Relaxed structures: CaI2 on GeI2

In the stack, the two sheets are strained by up to about 3% to share a cell.

The stack (Ca12Ge13I50), relaxed in r2SCAN+rVV10:
75
Lattice="15.3831 0 0 -7.6916 13.3222 0 0 0 24.8655" pbc="T T F"
I 8.872 0.341 7.017
I 4.733 1.369 7.017
I 0.591 2.392 7.017
I 11.833 3.414 7.017
I 7.693 4.441 7.016
I 3.551 5.468 7.018
I -0.591 6.49 7.019
I 10.652 7.513 7.017
I 6.51 8.539 7.017
I 2.366 9.564 7.018
I -1.775 10.59 7.018
I -5.916 11.614 7.017
I 5.323 12.638 7.017
Ge 0.001 0 8.743
Ge 11.244 1.031 8.748
Ge 7.102 2.048 8.75
Ge 2.963 3.07 8.747
Ge -1.178 4.103 8.749
Ge 10.057 5.127 8.749
Ge 5.913 6.147 8.748
Ge -2.366 8.197 8.749
Ge 8.868 9.221 8.744
Ge 4.728 10.251 8.747
Ge -3.549 12.29 8.747
Ge 1.776 7.175 8.75
Ge 0.591 11.272 8.75
I 7.107 10.924 10.449
I 2.358 0.692 10.455
I 13.597 1.699 10.466
I 9.465 2.729 10.495
I 5.322 3.762 10.491
I 1.173 4.783 10.486
I -2.958 5.808 10.491
I 8.294 6.832 10.483
I 4.148 7.851 10.487
I 0.002 8.884 10.494
I -4.133 9.918 10.467
I 2.959 11.945 10.482
I -1.185 12.989 10.486
I 2.882 0.162 14.321
I 10.566 0.18 14.295
I -0.962 2.399 14.31
I 6.723 2.387 14.287
I 2.881 4.61 14.292
I 10.564 4.612 14.286
I -0.97 6.83 14.285
I 6.71 6.831 14.295
I -4.826 9.042 14.309
I 2.869 9.057 14.29
I -0.972 11.265 14.291
I 6.713 11.278 14.328
Ca 0.31 0.171 16.094
Ca 8.001 0.17 16.09
Ca 4.157 2.391 16.091
Ca 11.847 2.391 16.091
Ca 0.311 4.612 16.091
Ca 8.002 4.61 16.089
Ca -3.536 6.83 16.09
Ca 4.155 6.831 16.09
Ca 0.31 9.051 16.089
Ca 8.001 9.05 16.093
Ca -3.535 11.271 16.093
Ca 4.154 11.272 16.092
I 5.438 0.17 17.885
I 13.129 0.171 17.885
I 1.593 2.391 17.884
I 9.284 2.391 17.884
I -2.254 4.611 17.884
I 5.438 4.611 17.884
I 1.592 6.831 17.884
I 9.283 6.83 17.885
I -2.254 9.051 17.884
I 5.437 9.051 17.884
I -6.099 11.272 17.885
I 1.592 11.272 17.884
